Relaxed structures: RuTlOCl4

In a sheet of RuTlOCl4, one Cl atom in 16 was replaced by S, Se or Te. All runs used one cell of 28 atoms, in which the atoms and the in-plane lattice relaxed.

A sheet of RuTlOCl4, relaxed in PBEsol:
28
Lattice="7.0437 -7.3037 0 7.0437 7.3037 0 0 0 16.3629" pbc="T T F"
Cl 1.827 -1.826 6.57
Cl 5.217 -1.826 6.57
Cl 8.871 -1.826 6.57
Cl 12.26 -1.826 6.57
Cl 1.827 1.826 6.57
Cl 5.217 1.826 6.57
Cl 8.871 1.826 6.57
Cl 12.26 1.826 6.57
O 3.522 -3.652 8.181
Tl 7.044 -3.652 8.181
Ru 3.522 -1.826 8.181
Ru 10.566 -1.826 8.181
Tl 0 0 8.181
O 3.522 0 8.181
Tl 7.044 0 8.181
O 10.566 0 8.181
Ru 3.522 1.826 8.181
Ru 10.566 1.826 8.181
O 3.522 3.652 8.181
Tl 7.044 3.652 8.181
Cl 1.827 -1.826 9.793
Cl 5.217 -1.826 9.793
Cl 8.871 -1.826 9.793
Cl 12.26 -1.826 9.793
Cl 1.827 1.826 9.793
Cl 5.217 1.826 9.793
Cl 8.871 1.826 9.793
Cl 12.26 1.826 9.793

A sheet of RuTlOCl4, relaxed in r2SCAN:
28
Lattice="7.1256 -7.3257 0 7.1256 7.3257 0 0 0 16.3629" pbc="T T F"
Cl 1.864 -1.831 6.546
Cl 5.262 -1.831 6.546
Cl 8.99 -1.831 6.546
Cl 12.387 -1.831 6.546
Cl 1.864 1.831 6.546
Cl 5.262 1.831 6.546
Cl 8.99 1.831 6.546
Cl 12.387 1.831 6.546
O 3.563 -3.663 8.181
Tl 7.126 -3.663 8.181
Ru 3.563 -1.831 8.181
Ru 10.688 -1.831 8.181
Tl 0 0 8.181
O 3.563 0 8.181
Tl 7.126 0 8.181
O 10.688 0 8.181
Ru 3.563 1.831 8.181
Ru 10.688 1.831 8.181
O 3.563 3.663 8.181
Tl 7.126 3.663 8.181
Cl 1.864 -1.831 9.816
Cl 5.262 -1.831 9.816
Cl 8.99 -1.831 9.816
Cl 12.387 -1.831 9.816
Cl 1.864 1.831 9.816
Cl 5.262 1.831 9.816
Cl 8.99 1.831 9.816
Cl 12.387 1.831 9.816

S substituting for Cl in a sheet of RuTlOCl4, 1 in 16, relaxed in PBEsol:
28
Lattice="6.9541 -7.293 0 6.9541 7.293 0 0 0 16.3629" pbc="T T F"
Cl 1.904 1.823 6.284
Cl 5.239 1.823 6.536
Cl 5.201 -1.994 6.589
Cl 8.707 -1.879 6.613
Cl 1.753 -1.768 6.613
Cl 12.155 -1.653 6.589
Cl 8.78 1.823 6.592
Cl 5.228 -5.47 6.696
O 3.518 -0.016 8.103
Ru 3.4 1.823 8.086
O 3.518 3.663 8.103
Tl 6.996 -3.635 8.155
Ru 3.496 -1.833 8.194
Ru 10.45 -1.813 8.194
Tl 0.042 -0.011 8.155
O 10.385 0.001 8.244
O 10.385 3.646 8.244
Tl 6.926 0.067 8.257
Ru 10.401 1.823 8.269
Tl 6.926 3.58 8.257
S 8.536 -5.47 9.405
Cl 8.79 -1.973 9.84
Cl 5.214 -1.941 9.778
Cl 1.836 -1.673 9.84
Cl 12.168 -1.706 9.778
Cl 4.969 1.823 9.862
Cl 8.749 1.823 9.903
Cl 12.086 1.823 9.904

S substituting for Cl in a sheet of RuTlOCl4, 1 in 16, relaxed in r2SCAN:
28
Lattice="7.0067 -7.314 0 7.0067 7.314 0 0 0 16.3629" pbc="T T F"
Cl 1.951 1.829 6.204
Cl 5.276 1.829 6.505
Cl 5.24 -2.023 6.57
Cl 8.77 -1.896 6.602
Cl 1.763 -1.761 6.602
Cl 12.247 -1.634 6.57
Cl 8.878 1.829 6.568
Cl 5.291 -5.486 6.695
Tl 7.038 -3.621 8.135
O 3.542 -0.019 8.086
Ru 3.411 1.829 8.05
O 3.542 3.676 8.086
Tl 7.038 7.278 8.135
Ru 3.523 -1.838 8.202
Ru 10.53 -1.819 8.202
O 10.464 0 8.259
Tl 6.976 0.09 8.284
Ru 10.484 1.829 8.288
Tl 6.976 3.567 8.284
O 10.464 3.657 8.259
S 8.561 -5.486 9.343
Cl 5.255 -1.965 9.801
Cl 12.262 -1.692 9.801
Cl 8.876 -2.008 9.874
Cl 1.869 -1.649 9.874
Cl 4.935 1.829 9.898
Cl 12.176 1.829 9.943
Cl 8.845 1.829 9.958

Se substituting for Cl in a sheet of RuTlOCl4, 1 in 16, relaxed in PBEsol:
28
Lattice="6.9779 -7.293 0 6.9779 7.293 0 0 0 16.3629" pbc="T T F"
Cl 1.926 1.823 6.276
Cl 5.27 1.823 6.503
Cl 5.206 -2.023 6.576
Cl 8.736 -1.9 6.622
Cl 1.758 -1.747 6.622
Cl 12.184 -1.624 6.576
Cl 8.828 1.823 6.58
Cl 5.253 -5.47 6.724
Tl 6.984 -3.595 8.117
O 3.551 -0.009 8.092
Ru 3.449 1.823 8.061
O 3.551 3.656 8.092
Tl 6.984 7.242 8.117
Ru 3.51 -1.83 8.196
Ru 10.488 -1.816 8.196
Tl 6.964 0.081 8.247
Tl 6.964 3.566 8.247
O 10.41 0.003 8.257
Ru 10.428 1.823 8.289
O 10.41 3.643 8.257
Se 8.498 -5.47 9.486
Cl 5.243 -1.956 9.763
Cl 12.221 -1.69 9.763
Cl 8.846 -2.007 9.851
Cl 1.868 -1.64 9.851
Cl 5.004 1.823 9.852
Cl 8.772 1.823 9.916
Cl 12.079 1.823 9.951

Se substituting for Cl in a sheet of RuTlOCl4, 1 in 16, relaxed in r2SCAN:
28
Lattice="7.0298 -7.3127 0 7.0298 7.3127 0 0 0 16.3629" pbc="T T F"
Cl 1.985 1.828 6.178
Cl 5.309 1.828 6.463
Cl 5.246 -2.056 6.555
Cl 8.793 -1.921 6.615
Cl 1.763 -1.735 6.615
Cl 12.276 -1.6 6.555
Cl 8.932 1.828 6.555
Cl 5.324 -5.485 6.737
Ru 3.464 1.828 8.012
Tl 7.021 -3.568 8.101
O 3.575 -0.006 8.069
O 3.575 3.663 8.069
Tl 7.021 7.224 8.101
Ru 3.538 -1.833 8.204
Ru 10.568 -1.823 8.204
O 10.487 0.006 8.278
Tl 7.016 0.108 8.273
Ru 10.509 1.828 8.319
Tl 7.016 3.549 8.273
O 10.487 3.65 8.278
Se 8.504 -5.485 9.41
Cl 5.289 -1.983 9.782
Cl 12.319 -1.674 9.782
Cl 8.936 -2.042 9.888
Cl 1.906 -1.615 9.888
Cl 4.962 1.828 9.888
Cl 8.862 1.828 9.978
Cl 12.152 1.828 10.012

Te substituting for Cl in a sheet of RuTlOCl4, 1 in 16, relaxed in PBEsol:
28
Lattice="6.9917 -7.2451 0 7.0796 7.3314 0 0 0 16.3629" pbc="T T F"
Cl 1.998 1.9 6.235
Cl 5.156 -2.011 6.481
Cl 5.36 1.797 6.457
Cl 8.812 -1.816 6.638
Cl 12.252 -1.488 6.602
Cl 8.927 1.87 6.599
Cl 1.721 -1.706 6.665
Cl 12.295 1.864 6.745
Tl 6.938 -3.527 7.836
Ru 3.533 1.846 8.018
O 3.578 0.022 8.064
O 3.665 3.67 8.052
Ru 3.522 -1.802 8.187
Ru 10.576 -1.761 8.226
Tl 7.026 3.58 8.194
Tl 7.02 7.222 8.207
Tl 7.052 0.131 8.296
O 10.464 0.067 8.33
Ru 10.497 1.886 8.344
O 10.501 3.702 8.275
Te 8.456 -5.258 9.572
Cl 5.32 -1.968 9.677
Cl 12.302 -1.644 9.794
Cl 5.052 1.83 9.846
Cl 8.976 -2.119 9.906
Cl 1.956 -1.565 9.905
Cl 8.838 1.911 9.962
Cl 12.116 1.874 10.038

Te substituting for Cl in a sheet of RuTlOCl4, 1 in 16, relaxed in r2SCAN (doubtful):
28
Lattice="7.0953 -7.3074 0 7.098 7.3111 0 0 0 16.3629" pbc="T T F"
Cl 2.038 1.829 6.172
Cl 5.389 1.824 6.429
Cl 5.255 -2.072 6.522
Cl 12.353 -1.578 6.526
Cl 8.872 -1.92 6.632
Cl 1.774 -1.732 6.632
Cl 9.023 1.828 6.566
Cl 12.42 1.828 6.74
Tl 7.012 -3.528 8
Ru 3.546 1.827 7.993
Tl 7.017 7.183 8.014
O 3.633 0.002 8.054
O 3.637 3.653 8.053
Ru 3.572 -1.826 8.211
Ru 10.67 -1.827 8.212
O 10.567 0.011 8.308
Tl 7.096 0.115 8.272
Tl 7.095 3.541 8.265
O 10.568 3.647 8.305
Ru 10.581 1.829 8.357
Te 8.512 -5.473 9.531
Cl 5.347 -1.988 9.759
Cl 12.443 -1.668 9.763
Cl 9.083 -2.116 9.929
Cl 1.985 -1.543 9.927
Cl 5.024 1.827 9.891
Cl 8.931 1.83 10.008
Cl 12.189 1.829 10.083
